Relaxed structures: P63/mmc Be(10-10) on Pnma Mg2SiO4(100)

7 cells of Be(10-10) on 2 of Mg2SiO4(100), with [1-21-1] along [01-1]; the film is strained by +2.4% and −2.8% in the plane and +0.4% along its normal. The learned potential PET-MAD placed the film on the substrate, for up to three pairs of terminations. DFT then relaxed up to 6 Å on each side of the interface, with the rest of the substrate held and the rest of the film rigid, and the same atoms of each slab alone.

The interface (Be84Mg32O64Si16), relaxed in r2SCAN+rVV10:
196
Lattice="4.7394 5.9408 0 -4.7394 5.9408 0 0 0 44.8" pbc="T T F"
Mg -2.562 4.458 6.703
Mg 2.177 4.458 6.703
O 1.326 2.82 6.919
O -3.416 6.094 6.917
O 1.323 6.094 6.917
O 1.326 8.761 6.919
Si -2.764 7.426 7.591
Si 1.975 7.426 7.591
O -1.175 1.486 7.749
O -1.175 7.426 7.749
O -1.272 4.456 8.095
O 3.467 4.456 8.095
Mg -0.036 0.046 8.579
Mg -0.035 2.926 8.579
Mg -0.036 5.987 8.579
Mg -0.035 8.867 8.579
O -3.471 7.426 9.11
O 1.268 7.426 9.11
O 1.115 4.456 9.494
O 1.115 10.397 9.494
Si -2.016 4.456 9.6
Si 2.723 4.456 9.6
O -1.31 3.16 10.284
O -1.308 5.751 10.287
O 3.431 5.751 10.287
O -1.31 9.101 10.284
Mg -2.35 7.426 10.829
Mg 2.389 7.426 10.829
Mg 0.049 4.456 11.399
Mg 0.049 10.397 11.399
O 1.063 2.784 12.006
O -3.677 6.128 12.006
O 1.063 6.128 12.006
O 1.063 8.724 12.006
Si 0.347 1.485 12.709
O -1.268 7.426 12.733
Si 0.347 7.426 12.709
O 3.471 7.426 12.733
O -1.053 4.456 13.111
O -1.053 10.396 13.111
Mg -2.37 2.97 13.66
Mg 2.37 2.97 13.66
Mg -2.37 5.941 13.66
Mg 2.37 5.941 13.66
O 1.053 1.485 14.209
O 1.053 7.426 14.209
O -3.471 4.456 14.586
Si -0.347 4.456 14.611
O 1.268 4.456 14.586
Si -0.347 10.396 14.611
O -1.063 3.157 15.314
O -1.063 5.754 15.314
O 3.677 5.754 15.314
O -1.063 9.098 15.314
Mg -0.041 1.485 15.922
Mg -0.041 7.426 15.922
Mg -2.411 4.456 16.456
Mg 2.329 4.456 16.456
O 1.307 2.784 17.064
O -3.432 6.128 17.064
O 1.307 6.128 17.064
O 1.307 8.724 17.064
O -1.102 1.485 17.791
Si -2.717 7.426 17.766
O -1.102 7.426 17.791
Si 2.022 7.426 17.766
O -1.316 4.456 18.169
O 3.423 4.456 18.169
Mg 0 0 18.718
Mg 0 2.97 18.718
Mg 0 5.941 18.718
Mg 0 8.911 18.718
O -3.423 7.426 19.267
O 1.316 7.426 19.267
O 1.101 4.456 19.644
O 1.101 10.396 19.644
Si -2.022 4.456 19.669
Si 2.717 4.456 19.669
O -1.307 3.157 20.372
O -1.307 5.754 20.372
O 3.432 5.754 20.372
O -1.307 9.098 20.372
Mg -2.323 7.426 20.978
Mg 2.41 7.423 20.964
Mg 0.033 4.437 21.546
Mg 0.029 10.419 21.537
O 1.075 2.78 22.109
O -3.665 6.138 22.105
O 1.051 6.126 22.086
O 1.045 8.721 22.074
Si 0.363 1.487 22.805
O -1.262 7.421 22.819
Si 0.345 7.424 22.786
O 3.488 7.434 22.89
O -1.039 4.34 23.333
O -1.05 10.508 23.286
Mg 2.338 5.918 23.737
Mg 2.31 8.959 23.699
Mg 2.375 3.005 23.799
Mg -2.356 5.919 23.816
O 1.061 1.487 24.312
O 1.138 7.434 24.259
O -3.473 4.445 24.605
O 1.286 4.496 24.626
Si -0.299 4.526 24.812
Si -0.32 10.335 24.773
O -0.984 5.895 25.307
O -0.987 8.967 25.271
O 3.817 5.643 25.718
O -0.787 3.281 25.81
Mg 0.004 7.437 25.841
Mg 0.042 1.472 25.949
Be 3.434 5.344 27.312
Be -0.737 3.572 27.435
Be 1.402 4.366 27.857
Be -1.973 6.888 27.923
Be 1.974 8.556 27.926
Be -3.98 6.082 28.04
Be 0.032 7.789 28.184
Be 1.06 2.238 28.389
Be -2.338 4.796 28.447
Be -0.312 5.605 28.433
Be 1.725 6.488 28.364
Be -1.674 9.051 28.37
Be -0.988 1.381 28.467
Be 0.369 9.89 28.451
Be -1.64 3.101 29.71
Be 0.362 3.929 29.717
Be 2.443 4.793 29.718
Be 4.424 5.614 29.769
Be -2.983 6.482 29.854
Be -0.988 7.308 29.885
Be 1.075 8.172 29.887
Be 0.042 1.791 30.367
Be 2.058 2.688 30.384
Be -3.34 4.363 30.405
Be -1.304 5.19 30.417
Be 0.727 6.027 30.366
Be 2.764 6.91 30.395
Be -0.64 9.431 30.369
Be -0.627 3.5 31.699
Be 1.4 4.35 31.736
Be 3.425 5.199 31.705
Be -4.019 6.052 31.748
Be -1.991 6.895 31.743
Be 2.081 8.593 31.738
Be 0.053 7.745 31.759
Be -0.97 1.38 32.368
Be 1.062 2.229 32.368
Be -2.324 4.775 32.368
Be -0.292 5.623 32.368
Be 1.739 6.472 32.368
Be -1.647 9.018 32.368
Be 0.385 9.867 32.368
Be -1.647 3.078 33.654
Be 0.384 3.927 33.654
Be 2.415 4.776 33.654
Be 4.447 5.624 33.654
Be -3.001 6.473 33.654
Be -0.97 7.322 33.654
Be 1.061 8.17 33.654
Be 0.047 1.805 34.303
Be 2.078 2.654 34.303
Be -3.339 4.351 34.303
Be -1.308 5.2 34.303
Be 0.724 6.048 34.303
Be 2.755 6.897 34.303
Be -0.63 9.443 34.303
Be -0.629 3.503 35.612
Be 1.402 4.352 35.612
Be 3.434 5.2 35.612
Be -4.014 6.049 35.612
Be -1.983 6.898 35.612
Be 0.048 7.746 35.612
Be 2.079 8.595 35.612
Be -0.968 1.38 36.234
Be 1.063 2.229 36.234
Be -2.322 4.775 36.234
Be -0.291 5.624 36.234
Be 1.74 6.472 36.234
Be -1.645 9.018 36.234
Be 0.386 9.867 36.234
Be -1.643 3.082 37.591
Be 0.388 3.93 37.591
Be 2.419 4.779 37.591
Be 4.45 5.628 37.591
Be -2.998 6.477 37.591
Be -0.966 7.325 37.591
Be 1.065 8.174 37.591
Be 0.051 1.811 38.137
Be 2.083 2.659 38.137
Be -3.334 4.357 38.137
Be -1.303 5.205 38.137
Be 0.729 6.054 38.137
Be 2.76 6.903 38.137
Be -0.626 9.449 38.137

The strained slab of P63/mmc Be(10-10) alone (Be84), relaxed in r2SCAN+rVV10:
84
Lattice="4.7394 5.9408 0 -4.7394 5.9408 0 0 0 24" pbc="T T F"
Be -0.636 3.503 6.89
Be 1.395 4.352 6.89
Be 3.427 5.2 6.89
Be -4.021 6.049 6.89
Be -1.989 6.898 6.89
Be 0.042 7.747 6.89
Be 2.073 8.595 6.89
Be -0.975 1.381 7.409
Be 1.056 2.23 7.409
Be -2.329 4.776 7.409
Be -0.298 5.624 7.409
Be 1.733 6.473 7.409
Be -1.652 9.019 7.409
Be 0.379 9.868 7.409
Be -1.653 3.078 8.792
Be 0.378 3.927 8.792
Be 2.409 4.775 8.792
Be 4.441 5.624 8.792
Be -3.007 6.473 8.792
Be -0.976 7.321 8.792
Be 1.055 8.17 8.792
Be 0.039 1.804 9.381
Be 2.07 2.653 9.381
Be -3.347 4.35 9.381
Be -1.315 5.199 9.381
Be 0.716 6.048 9.381
Be 2.747 6.896 9.381
Be -0.638 9.442 9.381
Be -0.639 3.501 10.722
Be 1.392 4.35 10.722
Be 3.424 5.199 10.722
Be -4.024 6.047 10.722
Be -1.993 6.896 10.722
Be 0.038 7.745 10.722
Be 2.069 8.593 10.722
Be -0.978 1.379 11.357
Be 1.053 2.227 11.357
Be -2.332 4.774 11.357
Be -0.301 5.622 11.357
Be 1.73 6.471 11.357
Be -1.655 9.017 11.357
Be 0.376 9.866 11.357
Be -1.656 3.077 12.644
Be 0.376 3.926 12.644
Be 2.407 4.774 12.644
Be 4.438 5.623 12.644
Be -3.01 6.472 12.644
Be -0.978 7.32 12.644
Be 1.053 8.169 12.644
Be 0.038 1.804 13.292
Be 2.069 2.652 13.292
Be -3.347 4.35 13.292
Be -1.316 5.198 13.292
Be 0.715 6.047 13.292
Be 2.746 6.896 13.292
Be -0.639 9.442 13.292
Be -0.638 3.502 14.601
Be 1.394 4.351 14.601
Be 3.425 5.199 14.601
Be -4.023 6.048 14.601
Be -1.992 6.897 14.601
Be 0.04 7.745 14.601
Be 2.071 8.594 14.601
Be -0.977 1.379 15.224
Be 1.054 2.228 15.224
Be -2.331 4.774 15.224
Be -0.3 5.623 15.224
Be 1.731 6.471 15.224
Be -1.654 9.017 15.224
Be 0.377 9.866 15.224
Be -1.652 3.081 16.581
Be 0.379 3.929 16.581
Be 2.41 4.778 16.581
Be 4.441 5.627 16.581
Be -3.006 6.475 16.581
Be -0.975 7.324 16.581
Be 1.056 8.173 16.581
Be 0.043 1.809 17.127
Be 2.074 2.658 17.127
Be -3.342 4.355 17.127
Be -1.311 5.204 17.127
Be 0.72 6.053 17.127
Be 2.751 6.902 17.127
Be -0.634 9.447 17.127
